Relaxed crystal structures

CoRuBO5 (P4/nmm), relaxed in r2SCAN+U:
{"group": "P4/nmm", "origin": 2, "cell": {"a": 6.134, "c": 5.012}, "sites": [["Co", "2a", 0.75, 0.25, 0], ["Ru", "2c", 0.25, 0.25, 0.3696], ["B", "2b", 0.75, 0.25, 0.5], ["O", "2c", 0.25, 0.25, 0.7179], ["O", "8i", 0.25, 0.5646, 0.3149]]}

CoRuBO5 (P21/c), relaxed in r2SCAN+U:
{"group": "P2_1/a", "cell": {"a": 9.325, "b": 11.865, "c": 3.03, "beta": 90.69}, "sites": [["Co", "4e", 0.498, 0.2944, 0.9968], ["Ru", "4e", 0.2284, 0.4056, 0.4816], ["B", "4e", 0.2634, 0.1504, 0.5017], ["O", "4e", 0.1191, 0.1492, 0.4987], ["O", "4e", 0.3407, 0.2513, 0.4951], ["O", "4e", 0.3455, 0.0543, 0.5118], ["O", "4e", 0.1124, 0.3542, 0.9914], ["O", "4e", 0.3548, 0.4312, 0.9995]]}

CoRuBO5 (P-1), relaxed in r2SCAN+U:
{"group": "P-1", "cell": {"a": 6.703, "b": 4.673, "c": 5.463, "alpha": 89.27, "beta": 105.82, "gamma": 70.29}, "sites": [["Ru", "2i", 0.1986, 0.8789, 0.2254], ["Co", "2i", 0.2109, 0.3994, 0.7267], ["B", "2i", 0.5059, 0.7588, 0.7452], ["O", "2i", 0.095, 0.622, 0.3672], ["O", "2i", 0.0875, 0.7955, 0.8732], ["O", "2i", 0.5144, 0.4585, 0.7518], ["O", "2i", 0.3275, 0.9822, 0.5766], ["O", "2i", 0.6717, 0.8319, 0.9088]]}

CoRuBO5 (P21/c), relaxed in r2SCAN+U:
{"group": "P2_1/n", "cell": {"a": 12.671, "b": 4.634, "c": 5.497, "beta": 106.38}, "sites": [["Ru", "4e", 0.8481, 0.7318, 0.2106], ["Co", "4e", 0.8582, 0.2579, 0.7366], ["B", "4e", 0.0007, 0.7649, 0.7371], ["O", "4e", 0.7922, 0.4244, 0.3686], ["O", "4e", 0.7972, 0.587, 0.8889], ["O", "4e", 0.007, 0.4665, 0.7462], ["O", "4e", 0.9119, 0.8988, 0.5763], ["O", "4e", 0.0838, 0.9193, 0.902]]}

CoRuBO5 (P21), relaxed in r2SCAN+U:
{"group": "P2_1", "cell": {"a": 12.704, "b": 4.631, "c": 5.444, "beta": 107.02}, "sites": [["Ru", "2a", -0.0002, 0, 0.7415], ["Ru", "2a", 0.2058, 0.9854, 0.2005], ["Co", "2a", 0.2108, 0.5043, 0.7013], ["Co", "2a", 0.5014, 0.0035, 0.2457], ["B", "2a", 0.3551, -0.0004, 0.7267], ["B", "2a", 0.3521, 0.4833, 0.2339], ["O", "2a", 0.0573, 0.3096, 0.5839], ["O", "2a", 0.0584, 0.1785, 0.0913], ["O", "2a", 0.1455, 0.8305, 0.8532], ["O", "2a", 0.1435, 0.6803, 0.34], ["O", "2a", 0.2673, 0.1471, 0.5502], ["O", "2a", 0.2653, 0.3312, 0.0701], ["O", "2a", 0.3524, 0.7075, 0.7358], ["O", "2a", 0.3437, 0.784, 0.2334], ["O", "2a", 0.4381, 0.1557, 0.886], ["O", "2a", 0.4411, 0.3507, 0.3887]]}

CoRuBO5 (Cc), relaxed in r2SCAN+U:
{"group": "Ia", "cell": {"a": 7.255, "b": 4.884, "c": 9.397, "beta": 105.92}, "sites": [["Co", "4a", 0.441, 0.5132, 0.809], ["Ru", "4a", 0.5791, -0.0207, 0.701], ["B", "4a", 0.0236, -0.0081, 0.0049], ["O", "4a", 0.0252, 0.2771, 0.0076], ["O", "4a", 0.0774, 0.8519, 0.8945], ["O", "4a", 0.9645, 0.842, 0.1076], ["O", "4a", 0.1961, 0.3289, 0.7952], ["O", "4a", 0.3173, 0.861, 0.6984]]}

CoRuBO5 (C2/c), relaxed in r2SCAN+U:
{"group": "A2/a", "cell": {"a": 6.932, "b": 7.96, "c": 6.132, "beta": 114.9}, "sites": [["Co", "4e", 0.25, 0.152, 0.5], ["Ru", "4a", 0, 0, 0], ["B", "4e", 0.75, 0.1849, 0.5], ["O", "4e", 0.75, 0.0982, 0], ["O", "8f", 0.9111, 0.0667, 0.6657], ["O", "8f", 0.3506, 0.2108, 0.8786]]}

CoRuBO5 (C2221), relaxed in r2SCAN+U:
{"group": "C222_1", "cell": {"a": 13.539, "b": 4.646, "c": 4.801}, "sites": [["Co", "4a", 0.0974, 0.5, 0], ["Ru", "4a", 0.301, 0.5, 0], ["B", "4b", 0, 1.0001, 0.25], ["O", "4b", 0, 0.2891, 0.25], ["O", "8c", 0.0885, 0.8449, 0.2639], ["O", "8c", 0.2035, 0.3193, 0.2409]]}

CoRuBO5 (P212121), relaxed in r2SCAN+U:
{"group": "P2_12_12_1", "cell": {"a": 12.598, "b": 4.471, "c": 5.583}, "sites": [["Ru", "4a", 0.0959, 0.7204, 0.1473], ["Co", "4a", 0.1053, 0.2507, 0.6593], ["B", "4a", 0.2508, 0.7648, 0.5326], ["O", "4a", 0.0412, 0.4103, 0.3443], ["O", "4a", 0.0474, 0.5717, 0.8634], ["O", "4a", 0.2587, 0.4819, 0.6267], ["O", "4a", 0.1544, 0.8876, 0.4692], ["O", "4a", 0.3405, 0.9285, 0.4781]]}

CoRuBO5 (P21/c), relaxed in r2SCAN+U:
{"group": "P2_1/c", "cell": {"a": 5.303, "b": 12.036, "c": 4.711, "beta": 92.74}, "sites": [["Ru", "4e", 0.3063, 0.8468, 0.7349], ["Co", "4e", 0.8183, 0.8509, 0.2535], ["B", "4e", 0.7415, 0.0016, 0.7568], ["O", "4e", 0.9894, 0.7971, 0.6219], ["O", "4e", 0.4553, 0.7885, 0.4096], ["O", "4e", 0.748, 0.0052, 0.4624], ["O", "4e", 0.6392, 0.9123, 0.8895], ["O", "4e", 0.8467, 0.0863, 0.9163]]}

CoRuBO5 (P-3), relaxed in r2SCAN+U:
{"group": "P-3", "cell": {"a": 4.756, "c": 23.715}, "sites": [["Ru", "2d", "1/3", "2/3", 0.0037], ["O", "6g", 0.3372, 0.0019, 0.0479], ["Co", "2c", 0, 0, 0.1012], ["B", "2d", "2/3", "1/3", 0.1519], ["O", "6g", 0.3853, 0.3513, 0.1513], ["Ru", "2d", "1/3", "2/3", 0.2003], ["B", "2c", 0, 0, 0.247], ["O", "6g", 0.2833, 0.9853, 0.2464], ["Co", "2d", "2/3", "1/3", 0.3074], ["B", "2d", "1/3", "2/3", 0.35], ["O", "6g", 0.048, 0.6743, 0.3492], ["Co", "2c", 0, 0, 0.3968], ["O", "6g", 0.3347, -0.0015, 0.4523], ["Ru", "2d", "1/3", "2/3", 0.504]]}

CoRuBO5 (P21/c), relaxed in r2SCAN+U:
{"group": "P2_1/c", "cell": {"a": 5.433, "b": 4.612, "c": 24.236, "beta": 94.25}, "sites": [["Co", "2a", 0, 0, 0], ["Co", "2d", 0.5, 0, 0.5], ["Co", "4e", 0.0977, 0.0023, 0.8578], ["Ru", "4e", 0.2401, 0.4997, 0.7495], ["Ru", "4e", 0.4026, 0.5161, 0.1468], ["B", "4e", 0.0408, 0.5009, 0.931], ["B", "4e", 0.4367, 0.0136, 0.0731], ["O", "4e", 0.0469, 0.2043, 0.9314], ["O", "4e", 0.081, 0.1402, 0.6152], ["O", "4e", 0.0569, 0.6913, 0.2791], ["O", "4e", 0.1599, 0.6646, 0.9712], ["O", "4e", 0.228, 0.6773, 0.6771], ["O", "4e", 0.2831, 0.1702, 0.3236], ["O", "4e", 0.3178, 0.144, 0.0292], ["O", "4e", 0.4394, 0.6686, 0.3844], ["O", "4e", 0.4368, 0.1764, 0.7203], ["O", "4e", 0.4445, 0.7123, 0.0771]]}
